Relaxed crystal structures

CuBeGaSe3 (I-42d), relaxed in r2SCAN:
{"group": "I-42d", "cell": {"a": 5.445, "c": 32.716}, "sites": [["Be", "4a", 0, 0, 0], ["Be", "4b", 0, 0, 0.5], ["Cu", "8c", 0, 0, 0.1697], ["Ga", "8c", 0, 0, 0.332], ["Se", "8d", 0.2403, 0.25, 0.125], ["Se", "16e", 0.2487, 0.7506, 0.0372]]}
